Relaxed structures: PbPt on amorphous ZrO2

The learned potential PET-MAD made the oxide and the electrode by melting and quenching. DFT then relaxed the atoms toward forces of 0.1 eV/Å.

A periodic stack of oxide and electrode (O84Pb27Pt26Zr42), relaxed in r2SCAN:
179
Lattice="10.5 0 0 0 10.5 0 0 0 26.7938" pbc="T T T"
Zr 3.231 2.816 0.042
O 6.435 5.758 0.061
Zr 0.841 6.326 0.384
Zr 9.149 9.684 0.73
Zr 9.796 2.732 0.916
O 7.717 8.098 0.854
Zr 6.568 1.477 1.019
O 3.256 0.801 1.069
O 5.038 3.116 1.208
O 0.238 4.583 1.168
O 0.04 8.098 1.169
O 0.017 0.766 1.294
O 4.8 8.502 1.371
O 7.782 3.236 1.451
Zr 6.543 4.876 1.877
O 4.612 5.926 1.912
O 7.482 10.321 1.856
O 2.394 3.031 2.02
O 1.876 6.396 2.221
O 2.342 9.11 2.27
Zr 1.723 0.532 2.427
Zr 6.862 8.487 2.659
Zr 3.631 7.549 2.849
O 7.364 6.386 2.945
O 5.671 1.315 2.961
O 10.185 2.893 3.009
Zr 4.154 2.862 3.22
Zr 1.125 4.438 3.187
Zr 0.574 7.959 3.211
O 8.884 8.412 3.314
O 5.796 4.173 3.666
O 10.325 6.033 3.657
O 0.404 10.021 3.708
O 2.793 1.303 3.979
O 5.226 8.065 3.971
O 8.402 1.155 4.085
O 3.018 4.428 4.145
O 2.243 7.668 4.472
Zr 8.634 6.555 4.652
Zr 6.428 1.052 4.832
O 7.226 9.501 4.892
Zr 9.412 2.728 4.994
O 8.437 4.58 5.036
Zr 9.327 9.972 4.961
O 4.799 2.408 5.197
O 0.726 3.747 5.161
O 10.062 8.021 5.503
Zr 6.261 4.339 5.608
O 6.796 6.503 5.731
Zr 3.275 0.927 5.911
O 5.051 10.391 5.933
O 7.304 2.554 5.973
O 9.92 1.017 6.15
Zr 5.75 8.337 6.079
Zr 2.636 4.276 6.174
O 2.043 9.969 6.38
Zr 2.002 7.868 6.489
O 4.615 4.694 6.637
O 3.955 7.848 6.696
O 1.823 5.887 6.936
O 2.537 2.426 6.996
Pb 0.663 0.455 8.321
Pb 9.252 7.499 8.287
Pb 7.593 0.715 8.45
Pt 6.76 8.653 8.58
Pb 8.411 4.281 8.893
Pb 5.1 6.347 9.02
Pb 4.709 2.673 9.21
Pt 1.175 8.473 9.305
Pb 4.158 9.968 9.578
Pt 9.6 1.973 9.976
Pb 1.471 5.857 10.123
Pt 7.035 2.287 10.691
Pt 3.371 7.837 10.95
Pt 6.891 5.093 11.046
Pt 4.158 4.601 11.062
Pt 8.849 7.343 11.073
Pt 6.244 7.807 11.146
Pt 9.668 4.772 11.284
Pb 1.502 2.239 11.464
Pb 10.324 9.555 11.719
Pt 4.618 1.875 11.972
Pb 6.759 10.348 12.127
Pt 9.102 1.817 12.609
Pt 1.88 4.694 12.584
Pb 4.604 6.492 13.024
Pb 3.361 9.993 13.098
Pb 6.864 3.434 13.284
Pb 8.188 7.083 13.735
Pt 0.76 0.638 13.787
Pb 1.494 7.197 13.817
Pb 10.076 4.053 14.136
Pb 3.405 2.753 14.381
Pt 5.604 0.583 14.628
Pt 10.036 8.899 14.818
Pt 6.158 8.485 15.026
Pb 8.413 0.692 15.076
Pt 6.173 5.757 15.115
Pt 2.073 4.967 15.576
Pt 2.152 9.604 15.616
Pt 3.831 7.23 15.683
Pt 1.077 2.335 15.778
Pt 5.823 3.074 15.759
Pt 9.963 6.316 15.954
Pb 8.337 8.342 17.044
Pb 4.573 9.718 17.018
Pb 7.856 4.833 17.135
Pt 9.067 2.275 17.211
Pb 4.246 4.813 17.324
Pb 1.605 7.382 17.394
Pb 0.445 0.261 17.526
Pt 6.055 6.994 17.659
Pb 0.542 4.17 17.82
Pb 6.518 1.781 18.105
O 6.316 3.486 19.798
O 4.396 5.678 20.175
O 0.151 7.731 20.178
O 8.151 5.618 20.317
O 1.366 0.415 20.383
O 5 0.546 20.399
Zr 6.356 6.704 20.406
O 3.057 2.586 20.619
O 6.79 8.628 20.619
O 7.752 1.586 20.901
O 1.569 5.379 20.875
Zr 10.07 5.952 20.872
Zr 4.728 3.739 20.967
O 10.06 3.74 21.088
Zr 7.941 3.518 21.193
Zr 0.424 9.372 21.186
Zr 3.215 0.43 21.272
O 2.634 8.841 21.305
Zr 3.083 6.766 21.363
Zr 6.672 10.487 21.417
Zr 1.536 3.439 21.749
O 8.981 9.785 21.691
O 6.303 4.9 21.983
O 4.983 7.298 21.977
O 3.341 4.55 22.417
O 5.419 2.629 22.682
O 9.823 6.276 22.758
O 2.24 1.439 22.859
O 5.039 10.261 22.88
O 8.306 3.543 23.264
O 2.669 6.929 23.331
O 0.464 9.073 23.274
O 7.348 0.591 23.645
O 1.04 3.934 23.676
Zr 5.162 8.247 23.724
Zr 8.87 9.642 23.675
O 7.231 8.339 23.825
Zr 6.033 4.444 23.968
O 9.945 0.902 24.225
Zr 5.136 1.421 24.325
Zr 2.735 5.019 24.354
Zr 9.634 5.142 24.445
O 7.575 5.663 24.481
O 4.732 5.952 24.566
Zr 1.727 8.221 24.65
O 3.532 9.137 24.574
Zr 1.414 1.14 24.749
Zr 8.378 2.111 24.733
O 4.07 3.407 24.861
O 1.054 6.21 25.08
O 6.485 2.746 25.217
O 3.423 1.116 25.402
O 9.045 8.986 25.644
O 9.435 3.516 25.741
Zr 7.603 7.314 25.788
O 5.528 8.045 25.768
O 1.485 9.933 25.806
O 9.395 6.3 26.137
O 1.305 2.449 26.262
O 5.579 0.425 26.36
O 2.92 4.985 26.518
O 2.717 7.664 26.537
O 8.417 1.199 26.691
Zr 4.497 6.497 26.744
Zr 3.765 9.723 26.672

A periodic stack of oxide and electrode (O84Pb27Pt26Zr42), relaxed in r2SCAN:
179
Lattice="10.5 0 0 0 10.5 0 0 0 27.7814" pbc="T T T"
Zr 7.046 5.751 0.145
O 5.92 9.998 0.423
Zr 7.181 1.224 0.484
Zr 2.037 3.198 0.465
O 2.969 1.368 0.699
Zr 9.435 3.55 0.662
O 0.641 4.894 0.982
O 3.041 6.652 1.241
O 0.232 7.492 1.414
O 0.348 2.32 1.508
Zr 9.161 9.036 1.46
O 8.671 5.36 1.615
O 7.865 2.933 1.739
Zr 2.114 8.677 1.748
O 3.427 3.605 1.921
O 5.943 5.253 1.914
O 5.803 1.436 2.116
O 0.493 9.925 2.084
O 8.527 0.413 2.311
O 3.512 10.025 2.52
Zr 3.885 1.604 2.62
Zr 3.907 5.504 2.677
O 8.1 7.986 2.702
Zr 0.111 5.921 2.826
Zr 0.02 1.111 3.191
Zr 7.439 4.562 3.163
O 2.418 7.956 3.595
O 1.973 1.784 3.676
O 1.832 5.188 3.668
O 4.802 7.029 3.709
O 6.103 9.768 3.774
Zr 7.198 1.073 3.855
O 6.38 3.113 4.014
O 9.392 4.827 4.008
Zr 4.27 9.043 4.243
O 9.073 2.062 4.283
O 10.423 7.271 4.392
Zr 7.294 8.252 4.542
O 4.32 1.158 4.631
O 4.214 4.485 4.569
O 7.163 6.019 4.708
O 8.347 9.977 4.821
O 0.513 0.089 5
Zr 1.663 7.555 5.514
Zr 2.324 1.064 5.563
Zr 2.095 4.334 5.573
O 2.919 9.525 5.64
Zr 5.129 6.133 5.684
Zr 5.307 2.893 5.78
Zr 9.215 5.904 5.811
O 5.575 8.119 5.789
O 7.045 1.737 5.931
O 0.738 2.772 5.952
O 3.143 6.289 6.116
O 0.707 5.669 6.259
O 8.498 7.789 6.268
Zr 9.691 9.586 6.273
Zr 9.139 2.408 6.362
O 3.273 2.773 6.358
O 8.688 4.289 6.763
O 5.683 4.553 6.79
O 0.734 8.488 6.978
O 9.423 0.657 7.343
Pb 3.205 0.01 8.757
Pb 6.415 0.849 8.812
Pb 0.672 7.599 9.28
Pb 6.213 4.155 9.445
Pb 5.924 8.209 9.512
Pb 0.664 1.822 9.64
Pb 2.931 4.33 9.562
Pt 8.515 2.44 9.708
Pt 3.196 8.14 10.159
Pt 4.382 1.988 10.425
Pb 9.745 4.771 10.564
Pt 1.05 9.794 10.836
Pt 4.871 6.11 11.042
Pt 6.171 10.343 11.413
Pb 8.938 10.398 11.482
Pt 6.764 2.529 11.835
Pt 3.556 10.325 11.836
Pt 1.447 3.905 11.938
Pb 2.282 6.536 12.213
Pt 9.409 2.541 12.438
Pb 7.299 5.315 12.436
Pt 1.367 1.329 12.543
Pb 4.402 3.708 12.629
Pb 5.295 8.092 13.129
Pt 1.585 9.324 13.472
Pt 7.644 9.57 13.869
Pb 9.845 7.822 14.235
Pb 7.241 1.863 14.425
Pt 2.451 2.973 14.372
Pb 10.362 4.092 14.496
Pb 3.85 0.479 14.631
Pt 3.068 7.519 14.628
Pt 7.31 6.755 14.75
Pb 10.255 0.49 14.947
Pb 3.34 5.147 15.803
Pt 7.203 4.597 16.348
Pt 9.509 5.999 16.337
Pb 6.734 9.326 16.455
Pt 1.186 2.278 16.622
Pt 9.06 2.657 16.618
Pt 5.454 6.736 16.672
Pt 1.377 7.199 16.748
Pt 3.82 2.595 16.77
Pt 3.58 8.954 16.78
Pt 9.622 8.755 17.014
Pt 6.47 2.12 17.098
Pb 1.318 10.293 17.909
Pb 0.753 4.63 18.036
Pb 4.502 0.501 18.35
Pb 8.613 0.592 18.41
Pb 7.819 6.812 18.36
Pb 5.431 4.217 18.541
Pb 3.503 6.992 18.634
O 4.767 9.371 20.696
O 8.262 8.82 20.786
O 0.74 5.166 20.875
O 1.568 8.195 21.336
O 5.785 2.757 21.439
O 3.349 4.423 21.434
O 8.546 3.646 21.553
Zr 2.346 6.111 21.583
Zr 10.028 8.664 21.676
Zr 6.49 9.044 21.697
Zr 3.272 9.32 22.03
O 10.048 0.084 22.158
O 3.045 1.001 22.334
Zr 4.059 2.855 22.322
Zr 9.96 4.735 22.288
O 9.404 6.675 22.264
O 3.894 7.262 22.385
O 7.159 0.104 22.789
Zr 7.054 3.376 22.843
O 6.713 7.349 22.776
O 4.911 9.408 23.295
O 5.539 4.693 23.569
O 1.709 6.03 23.571
O 1.848 9.559 23.736
O 9.635 8.652 23.795
Zr 9.057 0.25 23.87
O 0.312 3.761 23.929
O 5.447 2.208 24.002
O 8.359 4.791 23.988
Zr 5.034 6.759 24.002
O 2.961 3.102 24.133
Zr 8.405 6.883 24.094
Zr 1.981 1.034 24.181
O 8.148 2.166 24.168
Zr 5.826 0.235 24.487
O 0.065 1.214 24.836
Zr 1.254 7.871 24.85
Zr 1.885 4.546 25.113
O 3.309 7.786 25.138
O 10.109 6.454 25.192
O 7.59 9.976 25.228
O 6.778 7.141 25.3
Zr 9.339 3.33 25.357
O 3.359 0.753 25.511
O 4.154 5.51 25.48
Zr 4.953 3.52 25.618
O 5.178 9.414 25.901
O 0.628 3.483 26.537
O 1.794 6.09 26.518
O 0.551 8.368 26.602
O 5.681 1.638 26.714
O 3.214 3.582 26.7
O 6.31 4.35 26.762
Zr 6.915 8.798 26.814
O 8.921 4.908 26.89
Zr 3.658 7.035 26.997
O 8.617 2.278 27.059
Zr 4.185 0.136 27.289
Zr 10.356 6.504 27.276
O 5.618 7.154 27.626
O 8.399 7.46 27.661
O 8.343 10.064 27.715
O 3.108 8.925 27.75

A periodic stack of oxide and electrode (O84Pb27Pt26Zr42), relaxed in r2SCAN:
179
Lattice="10.5 0 0 0 10.5 0 0 0 27.3955" pbc="T T T"
O 2.642 1.985 0.009
Zr 7.392 9.3 0.071
Zr 3.662 3.91 0.153
O 5.457 5.102 0.188
O 9.13 3.183 0.331
Zr 7.227 1.939 0.397
O 1.462 8.029 0.496
O 0.563 0.648 0.84
O 9.438 8.732 0.86
O 2.616 5.453 0.995
O 5.867 0.068 1.113
O 8.351 0.438 1.185
O 3.082 10.156 1.247
O 7.767 5.742 1.308
Zr 5.767 6.584 1.553
O 0.983 3.17 1.708
O 10.481 5.693 1.716
O 4.36 8 1.774
O 7.047 8.234 2.003
Zr 2.289 1.454 2.139
O 7.12 2.96 2.167
O 3.682 3.361 2.253
Zr 2.288 8.46 2.318
Zr 9.395 3.678 2.396
Zr 8.968 7.018 2.495
Zr 9.776 10.37 2.511
Zr 1.979 4.697 2.96
Zr 5.272 9.643 2.988
O 1.398 10.312 3.077
O 4.067 0.941 3.163
O 10.48 8.33 3.193
O 9.723 1.863 3.28
Zr 5.484 2.45 3.285
O 5.633 5.943 3.396
O 2.201 6.707 3.447
O 8.502 5.087 3.506
O 6.422 0.717 3.872
O 3.543 9.068 3.953
O 0.249 4.21 4.098
O 2.022 2.095 4.215
O 8.8 9.986 4.236
O 8.494 7.245 4.573
O 6.128 8.779 4.728
O 2.824 4.726 4.867
O 5.412 3.248 5.021
Zr 2.418 10.496 4.997
Zr 6.146 6.751 5.096
Zr 0.154 2.336 5.306
Zr 9.234 5.303 5.359
Zr 10.067 8.646 5.364
Zr 2.456 6.737 5.48
O 0.407 0.332 5.621
Zr 7.292 10.294 5.558
O 1.689 8.657 5.727
O 0.284 6.573 5.776
O 8.978 3.372 6.006
O 4.395 6.886 6.019
Zr 3.333 3.019 6.067
O 7.207 5.357 6.138
O 3.569 0.997 6.218
O 7.039 1.429 6.668
O 1.439 2.985 6.683
O 8.586 9.117 6.661
Zr 6.668 3.37 6.819
O 4.718 3.462 7.447
Pb 4.715 9.136 7.951
Pb 2.365 5.508 8.613
Pb 9.417 5.664 8.79
Pb 1.088 10.369 8.776
Pb 7.996 9.344 9.232
Pt 2.633 8.176 9.397
Pt 7.13 4.189 9.498
Pb 5.053 2.291 9.853
Pt 10.427 8.05 9.915
Pb 8.98 2.253 10.278
Pt 3.455 0.007 10.387
Pt 0.574 4.043 10.406
Pt 5.471 8.624 10.615
Pt 7.8 6.937 10.675
Pt 3.252 4.135 10.862
Pb 5.224 5.971 11.175
Pt 1.801 6.452 11.282
Pb 1.629 1.751 11.65
Pt 5.465 0.386 12.119
Pb 9.604 5.449 12.211
Pb 9.995 9.292 12.258
Pt 7.94 0.934 12.482
Pb 3.157 8.562 12.49
Pt 7.212 8.791 12.778
Pt 3.951 2.453 12.952
Pb 6.552 3.215 13.208
Pt 7.039 5.953 13.254
Pb 2.701 4.925 13.608
Pt 10.346 1.129 13.742
Pt 0.795 7.146 13.767
Pt 4.008 0.131 14.248
Pb 8.712 7.508 14.754
Pb 9.97 3.697 14.931
Pt 5.079 5.641 15.109
Pb 7.969 0.373 15.305
Pb 5.375 8.416 15.303
Pb 1.541 10.189 15.38
Pt 7.271 4.12 15.695
Pt 2.769 6.835 15.716
Pb 4.037 3.061 15.9
Pt 0.409 7.895 16.526
Pt 10.265 1.464 16.62
Pt 9.305 5.736 16.794
Pt 3.899 0.4 16.937
Pt 6.35 1.975 16.89
Pt 7.814 8.547 17.133
Pb 1.445 5.117 17.449
Pb 6.549 6.136 17.541
Pb 2.81 8.511 17.923
Pb 8.614 3.203 18.161
Pb 1.938 1.914 18.282
Pb 9.895 9.769 18.382
Pb 6.142 10.272 18.451
O 1.363 6.105 20.225
O 3.863 4.269 20.644
O 4.068 7.609 20.743
O 4.526 1.11 20.844
O 2.068 9.742 20.789
O 6.767 3.345 21.113
O 9.608 8.181 21.088
Zr 4.069 9.652 21.097
Zr 3.093 6.008 21.265
O 0.288 1.407 21.526
Zr 4.823 2.881 21.63
O 9.476 4.577 21.603
Zr 0.064 6.383 21.686
Zr 0.333 9.884 21.651
O 5.976 9.239 22.078
O 6.723 6.281 22.215
Zr 7.776 8.3 22.229
Zr 0.077 3.042 22.542
Zr 7.622 4.327 22.486
O 1.616 7.395 22.614
O 1.314 4.748 22.673
O 8.805 9.967 22.948
O 3.618 9.955 23.117
O 3.84 5.507 23.171
O 3.621 2.498 23.325
O 9.166 6.915 23.252
O 8.84 2.698 23.514
O 5.893 3.874 23.488
O 1.082 9.957 23.515
O 6.523 1.001 23.838
Zr 5.616 6.292 23.893
O 6.979 8.175 24.148
Zr 2.438 0.859 24.17
O 1.239 2.585 24.22
Zr 5.42 9.662 24.188
Zr 2.493 4.385 24.366
O 4.312 7.825 24.354
Zr 2.219 8.107 24.401
Zr 8.512 0.749 24.51
O 7.315 5.63 24.836
Zr 5.541 2.523 25.005
O 4.278 0.844 25.163
Zr 8.786 7.344 25.182
O 2.253 6.243 25.326
O 4.127 3.966 25.533
O 0.388 7.854 25.554
O 10.259 1.023 25.783
O 8.873 9.356 25.765
O 2.268 9.875 25.775
O 7.138 3.245 26.074
O 7.314 0.661 26.195
O 9.571 5.755 26.345
O 5.48 9.328 26.274
O 1.532 4.122 26.416
Zr 7.645 5.083 26.825
O 7.35 7.33 26.764
Zr 0.249 9.578 26.768
Zr 0.511 2.442 27.082
Zr 0.993 6.169 27.112
Zr 4.26 0.215 27.163
O 5.163 2.187 27.262

A periodic stack of oxide and electrode (O84Pb27Pt26Zr42), relaxed in r2SCAN:
179
Lattice="10.5 0 0 0 10.5 0 0 0 27.4321" pbc="T T T"
O 5.571 3.911 0.043
Zr 7.177 5.378 0.136
Zr 6.715 8.782 0.055
Zr 3.082 9.666 0.057
O 7.583 0.11 0.181
O 8.122 3.225 0.194
Zr 6.309 1.934 0.294
Zr 3.654 6.071 0.461
O 1.669 6.18 0.611
O 9.884 1.406 0.965
O 7.799 7.38 1.145
O 0.061 3.876 1.238
O 2.106 0.328 1.322
O 3.339 8.083 1.318
O 10.017 9.166 1.313
O 4.769 1.502 1.621
O 2.926 4.233 1.69
O 5.65 9.172 1.93
O 10.211 6.626 1.953
O 7.512 4.756 2.09
O 4.965 6.218 2.094
O 7.172 1.893 2.228
Zr 8.827 3.075 2.215
Zr 1.119 5.162 2.426
Zr 0.454 0.335 2.458
Zr 3.434 2.518 2.734
Zr 8.985 7.96 2.921
Zr 6.223 0.303 3.114
Zr 4.317 8.009 3.134
O 8.043 9.79 3.28
O 1.723 1.683 3.523
Zr 6.189 5.295 3.494
O 2.379 6.681 3.514
O 9.645 1.648 3.558
O 9.851 4.249 3.655
O 4.717 3.819 3.803
O 7.508 6.869 4.02
O 0.055 9.425 3.977
O 4.571 1.244 4.21
O 1.972 4.129 4.293
O 2.998 9.101 4.463
O 5.582 9.219 4.457
O 10.074 6.91 4.602
O 4.94 6.587 4.715
Zr 1.393 7.838 4.84
Zr 0.361 2.807 4.892
O 7.161 4.126 4.908
O 7.11 1.205 4.952
Zr 8.862 0.185 5.084
Zr 3.35 5.292 5.265
Zr 8.871 5.362 5.391
Zr 5.572 2.656 5.462
Zr 6.7 7.853 5.876
Zr 4.314 10.112 5.874
O 10.272 1.251 6.022
O 8.181 9.119 6.082
O 10.123 4.14 6.243
O 2.209 6.655 6.194
O 4.401 4.083 6.375
O 7.691 6.322 6.68
O 4.88 1.282 6.767
O 5.25 8.764 6.95
Pb 2.373 9.762 8.711
Pb 1.803 5.329 8.97
Pb 3.205 2.382 9.09
Pb 6.561 1.047 9.312
Pb 10.417 1.452 9.367
Pb 8.348 7.924 9.389
Pb 9.287 4.301 9.49
Pb 4.784 7.456 9.48
Pb 5.67 4.443 9.619
Pt 0.046 9.418 10.328
Pt 2.051 7.624 10.392
Pt 4.116 0.315 10.719
Pt 6.371 9.292 10.885
Pt 1.586 3.539 11.166
Pt 8.528 0.484 11.311
Pt 3.53 5.497 11.348
Pt 7.516 3.079 11.373
Pt 8.001 5.811 11.366
Pt 4.327 2.896 11.713
Pb 0.213 6.447 12.052
Pt 4.129 8.326 12.109
Pt 8.655 8.419 12.122
Pb 1.864 10.091 12.323
Pt 6.029 1.012 12.458
Pb 10.013 2.486 12.561
Pb 5.858 5.048 13.001
Pb 6.382 8.288 13.802
Pb 2.846 6.748 13.888
Pt 8.547 6.46 13.985
Pb 2.954 3.4 14.086
Pb 9.517 9.977 14.463
Pb 4.16 10.479 14.502
Pb 7.063 2.279 14.598
Pt 0.653 2.131 15.106
Pt 0.413 7.446 15.083
Pb 10.069 4.682 15.485
Pt 7.28 4.899 15.726
Pt 5.017 6.29 15.76
Pt 1.504 10.079 15.777
Pt 8.404 8.022 16.248
Pt 4.941 3.63 16.311
Pt 3.052 1.739 16.413
Pt 2.91 7.888 16.397
Pt 8.79 1.398 16.507
Pt 5.54 8.828 16.471
Pt 5.646 1.099 16.774
Pb 0.299 8.297 17.717
Pb 3.461 5.49 17.836
Pb 0.666 1.456 17.892
Pb 7.241 3.181 18.001
Pb 6.724 6.65 17.976
Pb 7.641 9.981 18.128
Pb 3.698 9.985 18.225
O 0.048 2.937 20.849
O 4.968 7.178 20.82
O 10.461 9.916 20.762
O 6.84 2.12 20.89
O 7.331 5.562 21.021
O 2.483 1.198 21.159
O 10.28 6.504 21.157
O 5.219 10.094 21.151
Zr 7.048 0.196 21.42
O 4.448 4.201 21.433
O 2.443 8.061 21.405
Zr 0.324 1.167 21.729
Zr 6.49 3.846 21.689
Zr 10.31 4.655 21.842
Zr 0.406 8.329 21.783
Zr 3.564 6.306 21.87
Zr 6.667 7.142 21.878
O 7.85 8.835 22.046
Zr 3.404 9.989 22.024
O 1.964 4.772 22.119
Zr 3.05 2.885 22.199
O 8.91 1.067 22.467
O 8.414 3.986 22.808
O 1.531 9.863 23.044
O 5.217 6.286 23.197
O 1.236 2.283 23.274
O 3.808 1.189 23.375
O 6.641 0.279 23.479
O 6.09 3.149 23.548
O 10.497 5.174 23.803
O 2.761 6.883 23.781
O 7.753 6.915 23.778
O 10.191 8.391 23.75
O 4.214 9.049 23.765
Zr 7.926 1.986 24.053
O 3.31 3.677 24.111
Zr 8.243 9.001 24.214
Zr 1.849 5.212 24.634
Zr 8.582 5.267 24.602
Zr 1.734 8.585 24.774
Zr 5.003 0.233 24.915
Zr 4.826 7.293 25.004
O 8.782 0.287 25.075
Zr 2.177 1.87 25.072
O 9.048 3.218 25.18
Zr 5.08 3.696 25.328
O 6.321 8.823 25.278
O 6.772 4.964 25.494
O 2.762 10.391 25.501
O 6.458 1.817 25.643
O 0.937 6.758 25.636
O 3.853 5.419 25.863
O 4.03 2.046 25.99
O 1.399 3.689 25.961
O 0.488 1.288 26.115
O 3.319 7.957 26.164
O 8.759 8.481 26.317
O 9.081 5.67 26.637
O 0.886 9.073 26.639
Zr 10.177 3.018 26.86
Zr 9.623 10.35 26.938
O 5.681 6.908 26.995
O 4.99 10.183 26.958
Zr 10.381 7.258 27.381

A periodic stack of oxide and electrode (O84Pb27Pt26Zr42), relaxed in r2SCAN:
179
Lattice="10.5 0 0 0 10.5 0 0 0 27.1299" pbc="T T T"
Zr 1.864 2.782 0.104
Zr 1.828 8.433 0.098
Zr 9.537 0.585 0.275
O 0.246 9.524 0.371
Zr 7.338 3.224 0.568
O 3.166 4.335 0.638
Zr 9.654 5.88 0.603
O 0.861 6.83 0.991
O 3.538 6.841 1
O 3.158 1.507 1.137
O 5.666 9.965 1.108
O 0.646 4.225 1.224
O 6.161 7.415 1.357
O 0.55 1.645 1.497
O 2.922 9.405 1.473
O 5.815 4.676 1.591
O 5.877 2.052 1.666
O 8.371 9.665 1.737
O 8.435 1.792 1.845
O 8.52 4.548 1.754
Zr 2.187 5.551 1.996
O 8.983 7.007 2.248
Zr 4.459 8.272 2.301
Zr 6.915 0.341 2.577
Zr 2.115 0.616 2.613
Zr 7.16 6.162 2.715
Zr 10.022 2.952 2.844
Zr 5.21 3.397 3.207
O 0.636 9.582 3.331
O 3.359 4.571 3.393
O 2.73 7.181 3.438
Zr 9.284 8.672 3.411
O 5.335 6.876 3.643
O 3.711 2.006 3.651
O 0.322 4.695 3.703
O 5.561 9.51 3.662
O 1.192 2.018 3.952
O 6.884 4.486 3.986
O 3.109 10.046 4.015
O 6.163 1.648 4.218
O 7.702 7.487 4.326
O 8.117 10.142 4.272
O 9.19 2.176 4.587
O 0.115 7.431 4.921
Zr 1.807 8.649 4.887
Zr 3.948 6.14 5.023
Zr 4.465 0.623 5.067
Zr 2.65 3.327 5.118
O 4.693 4.102 5.327
Zr 6.12 8.295 5.306
Zr 0.117 5.416 5.512
O 3.854 8.145 5.634
Zr 7.66 1.174 5.782
O 2.221 5.471 5.799
Zr 0.292 1.418 5.904
Zr 6.852 4.643 6.021
O 1.211 10.131 6.036
O 3.246 1.743 6.181
O 0.844 3.387 6.162
O 8.766 5.174 6.179
O 5.775 6.433 6.187
O 6.05 10.233 6.168
O 6.939 2.798 6.689
O 9.219 0.801 6.896
Pb 7.977 7.572 8.804
Pb 1.673 2.007 8.939
Pb 3.42 8.65 8.965
Pb 4.716 4.396 9.077
Pb 10.441 9.552 9.085
Pb 5.888 0.796 9.248
Pb 1.504 5.309 9.64
Pb 8.588 3.652 9.941
Pt 5.817 8.452 10.354
Pt 8.029 10.08 10.453
Pt 3.839 2.055 10.615
Pt 6.639 5.956 10.634
Pt 3.948 6.537 10.684
Pt 2.121 10.395 10.749
Pt 9.994 1.439 10.762
Pt 9.546 6.182 10.787
Pt 1.36 7.79 10.975
Pt 6.111 3.396 11.338
Pt 3.254 4.346 12.002
Pb 4.486 10.074 12.047
Pt 10.409 9.635 12.264
Pb 1.494 2.267 12.41
Pb 8.157 8.101 12.432
Pb 7.57 1.367 12.531
Pb 0.905 5.597 12.92
Pb 7.734 4.952 13.08
Pt 4.689 2.137 13.296
Pb 1.865 8.527 14.016
Pb 10.068 0.502 14.674
Pt 3.985 10.23 14.689
Pb 3.806 4.465 14.754
Pt 2.391 1.904 14.942
Pt 6.503 0.743 15.049
Pb 5.972 8.428 14.974
Pt 6.38 3.364 15.111
Pt 0.197 6.585 15.477
Pt 8.871 4.457 15.601
Pt 6.598 5.949 15.671
Pt 1.02 4.066 15.815
Pt 8.188 9.568 16.371
Pt 4.493 1.736 16.613
Pt 8.412 1.87 16.62
Pt 0.403 9.084 16.632
Pt 0.712 1.547 16.988
Pb 2.896 9.987 17.235
Pb 8.665 7.066 17.395
Pb 4.741 6.133 17.725
Pb 6.386 3.482 17.898
Pb 1.537 6.701 17.857
Pb 2.778 3.274 18.042
Pb 6.33 0.245 18.112
Pb 9.892 3.82 18.135
Pb 9.625 0.023 18.678
O 2.136 0.83 20.325
O 10.097 6.998 20.653
O 2.773 7.827 20.659
O 1.595 4.668 20.9
O 4.62 5.305 21.021
O 6.707 7.299 20.982
O 7.103 1.437 21.073
O 10.123 2.822 21.135
O 4.817 10.203 21.126
Zr 1.62 2.477 21.227
O 8.218 4.576 21.177
Zr 2.77 9.68 21.304
Zr 10.128 5.215 21.53
Zr 2.906 6.046 21.608
Zr 6.448 5.493 21.725
O 3.504 2.576 22.042
Zr 8.306 2.613 22.033
Zr 6.153 8.888 21.985
O 0.857 9.773 22.124
Zr 5.334 1.512 22.154
Zr 10.031 8.229 22.199
O 8.254 9.189 22.255
O 6.287 3.387 22.437
O 1.218 6.888 22.806
O 4.698 7.889 22.983
O 9.133 6.55 23.144
O 6.356 0.073 23.302
O 0.136 4.353 23.331
O 3.08 9.98 23.334
O 1.399 1.959 23.401
O 9.209 1.334 23.547
O 2.859 5.019 23.452
O 6.476 5.648 23.742
O 4.928 2.138 24.071
Zr 3.119 3.079 24.119
O 8.24 3.583 24.089
Zr 8.2 10.104 24.148
Zr 1.194 10.485 24.168
O 10.094 9.202 24.287
Zr 1.222 5.788 24.491
Zr 6.236 3.667 24.581
O 7.322 8.27 24.707
Zr 10.056 2.899 24.757
Zr 8.065 6.359 24.85
Zr 3.953 8.534 24.752
O 4.462 4.409 25.394
O 1.454 3.806 25.467
O 2.439 7.125 25.526
O 9.955 5.609 25.696
O 2.341 9.63 25.669
O 0.399 1.217 25.826
O 5.1 9.886 25.782
O 3.187 1.915 25.869
O 5.23 7.325 26.02
O 8.011 10.336 26.24
O 6.228 2.262 26.262
O 6.957 4.848 26.292
O 9.038 2.717 26.622
O 8.253 7.166 26.818
Zr 6.756 8.637 26.806
Zr 4.752 1.036 26.903
Zr 4.839 5.557 26.982
